Relaxed structures from a DFT study of interstitial B at the Σ3 (111)[1-10] symmetric tilt grain boundary in fluorite NiSi2

They can include metastable forms and reference structures, such as a clean host or a free molecule. Learned potentials proposed many of the starting structures, and made any amorphous part.

A slab (1 B, 70 Ni and 140 Si atoms), relaxed in r2SCAN with the first 14 atoms held:
211
Lattice="9.5214 -3.2983 0 7.6171 6.5966 0 0 0 43.03" pbc="T T F"
Si 1.901 0.006 20.323
Si 5.709 0.006 20.323
Si 9.518 0.006 20.323
Si 13.326 0.006 20.323
Si 7.613 3.304 20.323
Si 11.422 3.304 20.323
Si 15.231 3.304 20.323
Si 1.901 0.006 22.709
Si 5.709 0.006 22.709
Si 9.518 0.006 22.709
Si 13.326 0.006 22.709
Si 7.613 3.304 22.709
Si 11.422 3.304 22.709
Si 15.231 3.304 22.709
Si 1.922 0.018 6.49
Si 5.731 0.018 6.49
Si 9.54 0.018 6.49
Si 13.348 0.018 6.49
Si 7.635 3.317 6.49
Si 11.444 3.317 6.489
Si 15.252 3.317 6.49
Ni 9.538 -2.179 7.197
Ni 3.825 1.119 7.197
Ni 7.634 1.119 7.197
Ni 11.442 1.119 7.197
Ni 5.73 4.417 7.197
Ni 9.538 4.417 7.197
Ni 13.347 4.417 7.196
Si 3.826 -1.079 7.888
Si 7.634 -1.079 7.888
Si 11.443 -1.079 7.888
Si 5.73 2.219 7.888
Si 9.538 2.219 7.888
Si 13.347 2.219 7.888
Si 7.634 5.517 7.888
Si 9.536 -2.184 9.477
Si 3.823 1.115 9.477
Si 7.631 1.115 9.477
Si 11.44 1.115 9.477
Si 5.727 4.413 9.477
Si 9.536 4.413 9.477
Si 13.344 4.413 9.477
Ni 3.823 -1.084 10.259
Ni 7.631 -1.084 10.259
Ni 11.44 -1.084 10.259
Ni 5.727 2.214 10.259
Ni 9.535 2.214 10.259
Ni 13.344 2.214 10.259
Ni 7.631 5.512 10.259
Si 1.917 0.015 11.029
Si 5.726 0.015 11.029
Si 9.534 0.015 11.029
Si 13.343 0.015 11.029
Si 7.63 3.313 11.029
Si 11.438 3.313 11.029
Si 15.247 3.313 11.029
Si 3.816 -1.087 12.582
Si 7.624 -1.087 12.582
Si 11.432 -1.087 12.582
Si 5.72 2.211 12.582
Si 9.528 2.211 12.582
Si 13.337 2.211 12.582
Si 7.624 5.509 12.582
Ni 1.911 0.013 13.36
Ni 5.72 0.013 13.36
Ni 9.528 0.013 13.36
Ni 13.337 0.013 13.36
Ni 7.624 3.311 13.36
Ni 11.432 3.311 13.361
Ni 15.241 3.311 13.36
Si 9.527 -2.186 14.131
Si 3.814 1.112 14.131
Si 7.623 1.112 14.131
Si 11.432 1.112 14.131
Si 5.719 4.411 14.131
Si 9.527 4.411 14.131
Si 13.336 4.411 14.131
Si 1.904 0.009 15.705
Si 5.713 0.009 15.705
Si 9.521 0.009 15.705
Si 13.33 0.009 15.705
Si 7.617 3.307 15.705
Si 11.425 3.307 15.705
Si 15.234 3.307 15.705
Ni 9.52 -2.19 16.433
Ni 3.808 1.108 16.433
Ni 7.616 1.108 16.434
Ni 11.425 1.108 16.433
Ni 5.712 4.407 16.434
Ni 9.52 4.407 16.434
Ni 13.329 4.407 16.434
Si 3.808 -1.09 17.224
Si 7.616 -1.09 17.224
Si 11.425 -1.09 17.223
Si 5.712 2.209 17.224
Si 9.521 2.209 17.224
Si 13.329 2.208 17.224
Si 7.616 5.507 17.224
Si 9.519 -2.195 18.884
Si 3.806 1.103 18.884
Si 7.614 1.103 18.884
Si 11.423 1.103 18.884
Si 5.71 4.401 18.884
Si 9.518 4.401 18.884
Si 13.327 4.401 18.884
Ni 3.806 -1.095 19.449
Ni 7.614 -1.095 19.449
Ni 11.423 -1.095 19.449
Ni 5.71 2.203 19.45
Ni 9.518 2.203 19.449
Ni 13.327 2.203 19.449
Ni 7.614 5.501 19.449
Ni 3.808 -1.095 23.581
Ni 7.615 -1.096 23.585
Ni 11.423 -1.097 23.581
Ni 5.71 2.203 23.588
Ni 9.518 2.203 23.583
Ni 13.328 2.203 23.583
Ni 7.615 5.502 23.585
Si 11.423 1.102 24.147
Si 5.71 4.402 24.15
Si 9.52 4.402 24.146
Si 9.519 -2.195 24.153
Si 3.806 1.103 24.152
Si 7.615 1.102 24.15
Si 13.328 4.401 24.15
Si 3.812 -1.088 25.807
Si 7.617 -1.09 25.811
Si 11.424 -1.092 25.807
Si 5.713 2.206 25.814
Si 9.52 2.21 25.809
Si 13.329 2.207 25.808
Si 7.614 5.51 25.811
Ni 9.52 -2.186 26.608
Ni 3.805 1.107 26.604
Ni 7.619 1.106 26.605
Ni 11.423 1.104 26.592
Ni 5.71 4.406 26.603
Ni 9.524 4.413 26.592
Ni 13.33 4.404 26.602
Si 1.902 0.01 27.334
Si 5.713 0.008 27.326
Si 9.525 0.011 27.337
Si 13.326 0.008 27.327
Si 7.622 3.311 27.319
Si 11.424 3.303 27.319
Si 15.236 3.307 27.331
Si 9.524 -2.18 28.911
Si 3.808 1.111 28.906
Si 7.624 1.113 28.908
Si 11.431 1.107 28.896
Si 5.72 4.41 28.904
Si 9.533 4.414 28.895
Si 13.336 4.408 28.905
Ni 1.901 0.014 29.686
Ni 5.715 0.012 29.669
Ni 9.532 0.021 29.693
Ni 13.332 0.01 29.674
Ni 7.636 3.318 29.654
Ni 11.432 3.3 29.656
Ni 15.242 3.31 29.678
Si 3.811 -1.099 30.434
Si 5.731 2.218 30.427
Si 13.335 2.211 30.449
Si 7.624 -1.086 30.45
Si 11.432 -1.087 30.464
Si 9.529 2.222 30.464
Si 7.616 5.503 30.466
Si 1.902 0.007 32.02
Si 5.72 0.014 31.997
Si 9.535 0.026 32.031
Si 13.341 0.016 32.006
Si 7.637 3.324 31.992
Si 11.438 3.302 31.993
Si 15.241 3.316 32.013
Ni 3.814 -1.11 32.738
Ni 5.746 2.228 32.727
Ni 7.624 -1.075 32.764
Ni 11.438 -1.085 32.799
Ni 9.534 2.24 32.795
Ni 13.342 2.214 32.766
Ni 7.609 5.502 32.798
Si 3.848 1.102 33.475
Si 9.518 -2.19 33.559
Si 7.623 1.13 33.556
Si 11.438 1.129 33.564
Si 5.702 4.404 33.603
Si 9.525 4.431 33.614
Si 13.335 4.415 33.556
Si 3.802 -1.101 35.119
Si 7.63 -1.07 35.131
Si 5.734 2.238 35.103
Si 13.319 2.243 35.146
Si 11.426 -1.078 35.176
Si 9.531 2.263 35.178
Si 7.563 5.496 35.181
Ni 3.895 1.076 35.703
Ni 9.51 -2.191 35.831
Ni 7.63 1.148 35.832
Ni 11.426 1.133 35.833
Ni 13.337 4.431 35.834
Ni 5.647 4.387 35.912
Ni 9.509 4.475 35.922
Si 5.754 0.013 36.525
Si 9.514 0.021 36.56
Si 7.601 3.337 36.594
Si 11.43 3.326 36.592
Si 15.227 3.316 36.579
Si 13.277 -0.021 36.742
Si 1.918 0.092 36.742
B 3.047 1.564 37.405

A slab (1 B, 70 Ni and 140 Si atoms), relaxed in r2SCAN with the first 14 atoms held:
211
Lattice="9.5214 -3.2983 0 7.6171 6.5966 0 0 0 43.03" pbc="T T F"
Si 1.901 0.006 20.323
Si 5.709 0.006 20.323
Si 9.518 0.006 20.323
Si 13.326 0.006 20.323
Si 7.613 3.304 20.323
Si 11.422 3.304 20.323
Si 15.231 3.304 20.323
Si 1.901 0.006 22.709
Si 5.709 0.006 22.709
Si 9.518 0.006 22.709
Si 13.326 0.006 22.709
Si 7.613 3.304 22.709
Si 11.422 3.304 22.709
Si 15.231 3.304 22.709
Si 9.53 2.21 5.836
Si 9.539 -0.11 6.449
Si 7.52 3.365 6.45
Si 1.934 -0.05 6.485
Si 13.277 0.024 6.483
Si 5.766 0.059 6.484
Si 15.244 3.309 6.498
Si 11.533 3.372 6.456
Ni 9.549 -2.236 7.206
Ni 3.818 1.111 7.221
Ni 7.718 1.161 7.233
Ni 11.346 1.164 7.238
Ni 9.527 4.306 7.238
Ni 5.671 4.418 7.205
Ni 13.371 4.449 7.205
Si 3.806 -1.09 7.901
Si 7.651 -1.063 7.902
Si 11.438 -1.075 7.902
Si 5.731 2.202 7.9
Si 13.308 2.219 7.903
Si 7.635 5.477 7.904
B 9.535 2.216 8.086
Si 9.536 -2.193 9.483
Si 3.819 1.112 9.496
Si 7.662 1.136 9.463
Si 11.399 1.129 9.467
Si 5.715 4.411 9.482
Si 9.534 4.37 9.467
Si 13.344 4.418 9.483
Ni 9.532 2.212 10.227
Ni 3.814 -1.096 10.269
Ni 7.633 -1.076 10.262
Ni 11.43 -1.077 10.27
Ni 5.735 2.212 10.267
Ni 13.329 2.212 10.263
Ni 7.633 5.5 10.264
Si 1.914 0.01 11.026
Si 5.723 0.014 11.024
Si 9.53 0.017 11.032
Si 13.337 0.013 11.024
Si 7.63 3.308 11.032
Si 11.431 3.308 11.032
Si 15.243 3.311 11.022
Si 3.812 -1.091 12.585
Si 7.622 -1.086 12.582
Si 11.429 -1.087 12.585
Si 5.721 2.209 12.584
Si 9.526 2.209 12.569
Si 13.332 2.208 12.582
Si 7.624 5.505 12.583
Ni 1.909 0.013 13.36
Ni 5.716 0.01 13.359
Ni 9.525 0.017 13.359
Ni 13.337 0.01 13.359
Ni 7.628 3.307 13.36
Ni 11.425 3.305 13.359
Ni 15.239 3.309 13.354
Si 9.524 -2.185 14.126
Si 3.812 1.111 14.129
Si 7.618 1.11 14.133
Si 11.431 1.108 14.132
Si 5.72 4.408 14.125
Si 9.526 4.411 14.133
Si 13.332 4.407 14.125
Si 1.903 0.007 15.705
Si 5.712 0.008 15.705
Si 9.52 0.01 15.705
Si 13.328 0.008 15.704
Si 7.618 3.305 15.705
Si 11.422 3.305 15.704
Si 15.233 3.306 15.701
Ni 9.518 -2.19 16.428
Ni 3.806 1.107 16.432
Ni 7.614 1.107 16.436
Ni 11.424 1.107 16.435
Ni 5.712 4.405 16.428
Ni 9.519 4.406 16.436
Ni 13.327 4.404 16.427
Si 3.807 -1.091 17.223
Si 7.614 -1.092 17.222
Si 11.423 -1.092 17.223
Si 5.71 2.208 17.223
Si 9.52 2.207 17.225
Si 13.33 2.207 17.222
Si 7.615 5.507 17.222
Si 9.518 -2.195 18.881
Si 3.806 1.103 18.882
Si 7.614 1.103 18.883
Si 11.423 1.103 18.883
Si 5.71 4.401 18.881
Si 9.518 4.401 18.883
Si 13.327 4.401 18.881
Ni 3.806 -1.096 19.449
Ni 7.614 -1.096 19.448
Ni 11.422 -1.096 19.449
Ni 5.71 2.203 19.449
Ni 13.328 2.203 19.448
Ni 7.614 5.502 19.448
Ni 9.518 2.203 19.451
Ni 3.805 -1.096 23.582
Ni 7.614 -1.095 23.582
Ni 11.422 -1.095 23.583
Ni 5.709 2.203 23.582
Ni 9.518 2.203 23.583
Ni 13.327 2.203 23.583
Ni 7.614 5.501 23.583
Si 9.518 -2.196 24.148
Si 3.805 1.103 24.148
Si 7.613 1.103 24.148
Si 11.422 1.103 24.148
Si 5.709 4.401 24.148
Si 9.518 4.401 24.148
Si 13.326 4.401 24.148
Si 3.804 -1.09 25.808
Si 7.613 -1.09 25.808
Si 11.421 -1.09 25.808
Si 5.709 2.208 25.808
Si 9.517 2.208 25.808
Si 13.326 2.208 25.808
Si 7.613 5.506 25.808
Ni 9.517 -2.19 26.598
Ni 3.804 1.108 26.598
Ni 7.612 1.108 26.598
Ni 11.421 1.108 26.598
Ni 5.708 4.406 26.598
Ni 9.517 4.406 26.598
Ni 13.325 4.406 26.598
Si 1.9 0.009 27.326
Si 5.708 0.009 27.326
Si 9.517 0.009 27.326
Si 13.326 0.009 27.326
Si 7.613 3.307 27.326
Si 11.421 3.307 27.326
Si 15.23 3.307 27.326
Si 9.522 -2.186 28.901
Si 3.809 1.112 28.901
Si 7.617 1.112 28.901
Si 11.426 1.112 28.901
Si 5.713 4.41 28.901
Si 9.522 4.41 28.901
Si 13.33 4.41 28.901
Ni 1.905 0.012 29.671
Ni 5.714 0.012 29.671
Ni 9.522 0.012 29.671
Ni 13.331 0.012 29.671
Ni 7.618 3.311 29.671
Ni 11.427 3.311 29.671
Ni 15.235 3.311 29.671
Si 3.81 -1.088 30.449
Si 7.618 -1.088 30.449
Si 11.427 -1.088 30.449
Si 5.714 2.21 30.449
Si 9.522 2.21 30.449
Si 13.331 2.21 30.449
Si 7.618 5.509 30.449
Si 1.91 0.014 32.002
Si 5.718 0.014 32.002
Si 9.527 0.014 32.002
Si 13.336 0.014 32.002
Si 7.623 3.312 32.002
Si 11.431 3.312 32.002
Si 15.24 3.312 32.002
Ni 3.815 -1.085 32.772
Ni 7.624 -1.085 32.772
Ni 11.432 -1.085 32.772
Ni 5.72 2.213 32.772
Ni 9.528 2.213 32.772
Ni 13.337 2.213 32.772
Ni 7.624 5.512 32.772
Si 9.528 -2.184 33.554
Si 3.816 1.114 33.554
Si 7.624 1.114 33.554
Si 11.433 1.114 33.554
Si 5.72 4.412 33.554
Si 9.528 4.412 33.554
Si 13.337 4.412 33.554
Si 3.818 -1.08 35.143
Si 7.626 -1.08 35.143
Si 11.435 -1.08 35.143
Si 5.722 2.218 35.143
Si 9.531 2.218 35.143
Si 13.339 2.218 35.143
Si 7.626 5.517 35.143
Ni 9.53 -2.18 35.834
Ni 3.817 1.118 35.834
Ni 7.626 1.118 35.834
Ni 11.434 1.118 35.834
Ni 5.722 4.416 35.834
Ni 9.53 4.416 35.834
Ni 13.339 4.417 35.834
Si 1.914 0.018 36.541
Si 5.723 0.018 36.541
Si 9.532 0.018 36.541
Si 13.34 0.018 36.541
Si 7.627 3.316 36.541
Si 11.436 3.316 36.541
Si 15.244 3.316 36.541

A slab (70 Ni and 140 Si atoms), relaxed in r2SCAN with the first 14 atoms held:
210
Lattice="9.5214 -3.2983 0 7.6171 6.5966 0 0 0 43.03" pbc="T T F"
Si 1.901 0.006 20.323
Si 5.709 0.006 20.323
Si 9.518 0.006 20.323
Si 13.326 0.006 20.323
Si 7.613 3.304 20.323
Si 11.422 3.304 20.323
Si 15.231 3.304 20.323
Si 1.901 0.006 22.709
Si 5.709 0.006 22.709
Si 9.518 0.006 22.709
Si 13.326 0.006 22.709
Si 7.613 3.304 22.709
Si 11.422 3.304 22.709
Si 15.231 3.304 22.709
Si 1.921 0.016 6.49
Si 5.729 0.016 6.49
Si 9.538 0.016 6.49
Si 13.346 0.016 6.49
Si 7.633 3.314 6.49
Si 11.442 3.314 6.49
Si 15.25 3.314 6.49
Ni 9.536 -2.182 7.197
Ni 3.823 1.116 7.197
Ni 7.632 1.116 7.197
Ni 11.441 1.116 7.197
Ni 5.728 4.415 7.197
Ni 9.536 4.415 7.197
Ni 13.345 4.415 7.197
Si 3.824 -1.082 7.888
Si 7.632 -1.082 7.888
Si 11.441 -1.082 7.888
Si 5.728 2.216 7.888
Si 9.537 2.216 7.888
Si 13.345 2.216 7.888
Si 7.632 5.515 7.888
Si 9.534 -2.186 9.477
Si 3.821 1.112 9.477
Si 7.63 1.112 9.477
Si 11.438 1.112 9.477
Si 5.725 4.411 9.477
Si 9.534 4.411 9.477
Si 13.343 4.411 9.477
Ni 3.821 -1.087 10.259
Ni 7.629 -1.087 10.259
Ni 11.438 -1.087 10.259
Ni 5.725 2.212 10.259
Ni 9.534 2.212 10.259
Ni 13.342 2.212 10.259
Ni 7.629 5.51 10.259
Si 1.915 0.012 11.029
Si 5.724 0.012 11.029
Si 9.533 0.012 11.029
Si 13.341 0.012 11.029
Si 7.628 3.311 11.029
Si 11.437 3.311 11.029
Si 15.245 3.311 11.029
Si 3.814 -1.089 12.582
Si 7.623 -1.089 12.582
Si 11.431 -1.089 12.582
Si 5.718 2.209 12.582
Si 9.527 2.209 12.582
Si 13.335 2.209 12.582
Si 7.623 5.507 12.582
Ni 1.91 0.011 13.36
Ni 5.718 0.011 13.36
Ni 9.527 0.011 13.36
Ni 13.335 0.011 13.36
Ni 7.623 3.309 13.36
Ni 11.431 3.309 13.36
Ni 15.24 3.309 13.36
Si 9.526 -2.188 14.131
Si 3.813 1.11 14.13
Si 7.622 1.11 14.13
Si 11.43 1.11 14.13
Si 5.717 4.409 14.13
Si 9.526 4.409 14.13
Si 13.335 4.409 14.13
Si 1.903 0.008 15.705
Si 5.712 0.008 15.705
Si 9.52 0.008 15.705
Si 13.329 0.008 15.705
Si 7.616 3.306 15.705
Si 11.424 3.306 15.705
Si 15.233 3.306 15.705
Ni 9.519 -2.191 16.433
Ni 3.806 1.107 16.433
Ni 7.615 1.107 16.433
Ni 11.424 1.107 16.433
Ni 5.711 4.405 16.433
Ni 9.519 4.405 16.433
Ni 13.328 4.405 16.433
Si 3.807 -1.091 17.223
Si 7.615 -1.091 17.223
Si 11.424 -1.091 17.223
Si 5.711 2.207 17.223
Si 9.52 2.207 17.223
Si 13.328 2.207 17.223
Si 7.615 5.506 17.223
Si 9.518 -2.196 18.884
Si 3.805 1.103 18.883
Si 7.614 1.103 18.884
Si 11.422 1.103 18.884
Si 5.709 4.401 18.884
Si 9.518 4.401 18.884
Si 13.326 4.401 18.884
Ni 3.805 -1.096 19.449
Ni 7.614 -1.095 19.449
Ni 11.422 -1.095 19.449
Ni 5.709 2.203 19.449
Ni 9.518 2.203 19.449
Ni 13.327 2.203 19.449
Ni 7.614 5.501 19.449
Ni 3.806 -1.096 23.582
Ni 7.614 -1.096 23.582
Ni 11.422 -1.096 23.582
Ni 5.71 2.203 23.582
Ni 9.518 2.203 23.582
Ni 13.327 2.203 23.582
Ni 7.614 5.501 23.582
Si 9.518 -2.196 24.147
Si 3.805 1.103 24.147
Si 7.614 1.103 24.147
Si 11.422 1.103 24.147
Si 5.709 4.401 24.147
Si 9.518 4.401 24.147
Si 13.327 4.401 24.147
Si 3.805 -1.091 25.808
Si 7.614 -1.091 25.807
Si 11.422 -1.091 25.808
Si 5.709 2.207 25.808
Si 9.518 2.207 25.807
Si 13.327 2.207 25.807
Si 7.614 5.506 25.807
Ni 9.518 -2.191 26.597
Ni 3.805 1.107 26.597
Ni 7.613 1.107 26.597
Ni 11.422 1.107 26.597
Ni 5.709 4.406 26.597
Ni 9.518 4.406 26.597
Ni 13.326 4.406 26.597
Si 1.901 0.008 27.325
Si 5.71 0.008 27.325
Si 9.518 0.008 27.325
Si 13.327 0.008 27.325
Si 7.614 3.306 27.325
Si 11.423 3.306 27.325
Si 15.231 3.306 27.325
Si 9.524 -2.188 28.9
Si 3.811 1.111 28.9
Si 7.619 1.111 28.9
Si 11.428 1.111 28.9
Si 5.715 4.409 28.9
Si 9.524 4.409 28.9
Si 13.332 4.409 28.9
Ni 1.907 0.011 29.67
Ni 5.716 0.011 29.67
Ni 9.524 0.011 29.67
Ni 13.333 0.011 29.67
Ni 7.62 3.309 29.67
Ni 11.429 3.31 29.67
Ni 15.237 3.309 29.67
Si 3.812 -1.089 30.448
Si 7.62 -1.089 30.448
Si 11.429 -1.089 30.448
Si 5.716 2.209 30.448
Si 9.524 2.209 30.448
Si 13.333 2.209 30.448
Si 7.62 5.508 30.448
Si 1.913 0.013 32.001
Si 5.721 0.013 32.001
Si 9.53 0.013 32.001
Si 13.338 0.013 32.001
Si 7.625 3.311 32.001
Si 11.434 3.311 32.001
Si 15.243 3.311 32.001
Ni 3.818 -1.087 32.771
Ni 7.627 -1.086 32.771
Ni 11.435 -1.086 32.771
Ni 5.722 2.212 32.771
Ni 9.531 2.212 32.771
Ni 13.339 2.212 32.771
Ni 7.626 5.51 32.771
Si 9.531 -2.186 33.554
Si 3.818 1.112 33.553
Si 7.627 1.113 33.553
Si 11.435 1.113 33.553
Si 5.722 4.411 33.553
Si 9.531 4.411 33.553
Si 13.34 4.411 33.553
Si 3.82 -1.082 35.142
Si 7.629 -1.082 35.142
Si 11.438 -1.081 35.142
Si 5.725 2.216 35.142
Si 9.533 2.216 35.142
Si 13.342 2.217 35.142
Si 7.629 5.514 35.142
Ni 9.533 -2.182 35.834
Ni 3.82 1.117 35.833
Ni 7.628 1.116 35.833
Ni 11.438 1.116 35.833
Ni 5.725 4.415 35.833
Ni 9.533 4.414 35.833
Ni 13.341 4.415 35.833
Si 1.916 0.016 36.54
Si 5.726 0.016 36.541
Si 9.534 0.015 36.54
Si 13.343 0.016 36.541
Si 7.63 3.314 36.541
Si 11.439 3.314 36.541
Si 15.248 3.315 36.54
